Relaxed crystal structures

BaCdO2 (Cmc21), relaxed in r2SCAN:
{"group": "Cmc2_1", "cell": {"a": 3.622, "b": 12.453, "c": 6.252}, "sites": [["Ba", "4a", 0, 0.6152, 0.74], ["Cd", "4a", 0, 0.1249, 0.2494], ["O", "4a", 0, 0.0064, -0.0063], ["O", "4a", 0, 0.7197, 0.3103]]}

BaCdS2 (Cmcm), relaxed in r2SCAN:
{"group": "Cmcm", "cell": {"a": 4.227, "b": 14.312, "c": 7.323}, "sites": [["Ba", "4c", 0, 0.6126, 0.75], ["Cd", "4c", 0, 0.1251, 0.25], ["S", "4a", 0, 0, 0], ["S", "4c", 0, 0.7202, 0.25]]}

Ba2Cd2OS3 (Pmc21), relaxed in r2SCAN:
{"group": "Pmc2_1", "cell": {"a": 4.043, "b": 13.624, "c": 7.201}, "sites": [["Ba", "2b", 0.5, 0.1215, 0.175], ["Ba", "2a", 0, 0.4406, 0.8974], ["Cd", "2a", 0, 0.136, 0.692], ["Cd", "2b", 0.5, 0.3445, 0.4683], ["S", "2a", 0, 0.0109, 0.4383], ["S", "2b", 0.5, 0.2371, 0.7784], ["S", "2a", 0, 0.2962, 0.2768], ["O", "2b", 0.5, 0.485, 0.5949]]}

BaSrCd2S4 (Pmc21), relaxed in r2SCAN:
{"group": "Pmc2_1", "cell": {"a": 4.115, "b": 13.899, "c": 7.229}, "sites": [["Ba", "2b", 0.5, 0.1136, 0.15], ["Sr", "2a", 0, 0.4038, 0.8964], ["Cd", "2a", 0, 0.1372, 0.66], ["Cd", "2b", 0.5, 0.3518, 0.4132], ["S", "2a", 0, 0.0094, 0.4144], ["S", "2b", 0.5, 0.2336, 0.7528], ["S", "2a", 0, 0.2801, 0.2577], ["S", "2b", 0.5, 0.4917, 0.6268]]}

HgCd3P2I2 (P21), relaxed in r2SCAN:
{"group": "P2_1", "cell": {"a": 7.873, "b": 7.371, "c": 9.103, "beta": 90.03}, "sites": [["P", "2a", 0.1004, 0.9507, 0.1437], ["P", "2a", 0.5945, 0.001, 0.3763], ["Hg", "2a", 0.0038, 0.2096, 0.0089], ["Cd", "2a", 0.5487, 0.3276, 0.4264], ["Cd", "2a", 0.4199, 0.9136, 0.1605], ["Cd", "2a", 0.8973, 0.9144, 0.3558], ["I", "2a", 0.4225, 0.4942, 0.1269], ["I", "2a", 0.906, 0.4929, 0.3755]]}
